Relaxed surfaces of BaPtSe2 (Cmcm)

Miller indices refer to the conventional cell with roughly a = 7.0 Å, b = 11.0 Å, c = 5.8 Å. A slab's termination, or an adsorbate's site, needn't be the most stable one. Unless it was free, the lattice is the bulk crystal's, which may come from another functional.

A (110) slab with O added as an adsorbate (4 Ba, 1 O, 4 Pt and 8 Se atoms), relaxed in r2SCAN+rVV10 with the first 10 atoms held:
17
Lattice="5.7853 0 0 0 6.5474 0 0 0 25.8976" pbc="T T F"
Se 4.339 6.261 6.692
Ba 4.339 2.924 7.044
Se 1.446 1.758 7.747
Pt 0.007 6.474 8.671
Pt 2.885 6.474 8.671
Se 4.339 4.709 9.653
Se 1.446 0.053 10.726
Ba 1.446 3.264 10.754
Ba 4.339 6.053 12.643
Se 4.339 2.717 12.672
Se 1.453 4.712 13.574
Pt 2.861 3.005 14.726
Pt 5.771 3.078 14.774
O 4.512 6.542 15.292
Se 4.322 1.63 15.999
Ba 1.358 6.54 16.071
Se 1.448 3.317 16.733

A (110) slab with O added as an adsorbate (4 Ba, 1 O, 4 Pt and 8 Se atoms), relaxed in r2SCAN+rVV10 with the first 10 atoms held:
17
Lattice="5.7853 0 0 0 6.5474 0 0 0 25.8976" pbc="T T F"
Se 4.339 6.261 6.692
Ba 4.339 2.924 7.044
Se 1.446 1.758 7.747
Pt 0.007 6.474 8.671
Pt 2.885 6.474 8.671
Se 4.339 4.709 9.653
Se 1.446 0.053 10.726
Ba 1.446 3.264 10.754
Ba 4.339 6.053 12.643
Se 4.339 2.717 12.672
Se 1.446 4.83 13.856
Pt 0.005 2.965 14.775
Pt 2.887 2.965 14.775
Se 4.339 1.141 15.397
Se 1.446 3.146 16.75
Ba 1.446 6.482 16.672
O 4.339 0.53 17.026

A (110) slab with S added as an adsorbate (4 Ba, 4 Pt, 1 S and 8 Se atoms), relaxed in r2SCAN+rVV10 with the first 10 atoms held:
17
Lattice="5.7853 0 0 0 6.5474 0 0 0 25.8976" pbc="T T F"
Se 4.339 6.261 6.692
Ba 4.339 2.924 7.044
Se 1.446 1.758 7.747
Pt 0.007 6.474 8.671
Pt 2.885 6.474 8.671
Se 4.339 4.709 9.653
Se 1.446 0.053 10.726
Ba 1.446 3.264 10.754
Ba 4.339 6.053 12.643
Se 4.339 2.717 12.672
Se 1.446 4.73 13.631
Pt 2.895 3.068 14.773
Pt 5.783 3.068 14.773
S 4.339 6.073 15.767
Se 4.339 1.776 16.206
Ba 1.446 0.064 16.313
Se 1.446 3.361 16.736

A (110) slab with S added as an adsorbate (4 Ba, 4 Pt, 1 S and 8 Se atoms), relaxed in r2SCAN+rVV10 with the first 10 atoms held:
17
Lattice="5.7853 0 0 0 6.5474 0 0 0 25.8976" pbc="T T F"
Se 4.339 6.261 6.692
Ba 4.339 2.924 7.044
Se 1.446 1.758 7.747
Pt 0.007 6.474 8.671
Pt 2.885 6.474 8.671
Se 4.339 4.709 9.653
Se 1.446 0.053 10.726
Ba 1.446 3.264 10.754
Ba 4.339 6.053 12.643
Se 4.339 2.717 12.672
Se 1.446 4.75 13.824
Pt 2.9 2.938 14.764
Pt 5.779 2.938 14.764
Se 4.339 1.116 15.51
Se 1.448 3.033 16.713
Ba 1.447 6.301 16.702
S 4.339 0.599 17.653

A (110) slab (4 Ba, 4 Pt and 8 Se atoms), relaxed in r2SCAN+rVV10 with the first 10 atoms held:
16
Lattice="5.7853 0 0 0 6.5474 0 0 0 25.8976" pbc="T T F"
Se 4.339 6.261 6.692
Ba 4.339 2.924 7.044
Se 1.446 1.758 7.747
Pt 0.007 6.474 8.671
Pt 2.885 6.474 8.671
Se 4.339 4.709 9.653
Se 1.446 0.053 10.726
Ba 1.446 3.264 10.754
Ba 4.339 6.053 12.643
Se 4.339 2.717 12.672
Se 1.446 4.609 13.746
Pt 2.899 2.842 14.729
Pt 5.779 2.842 14.729
Se 4.339 1.016 15.662
Ba 1.446 6.388 16.361
Se 1.446 3.055 16.705
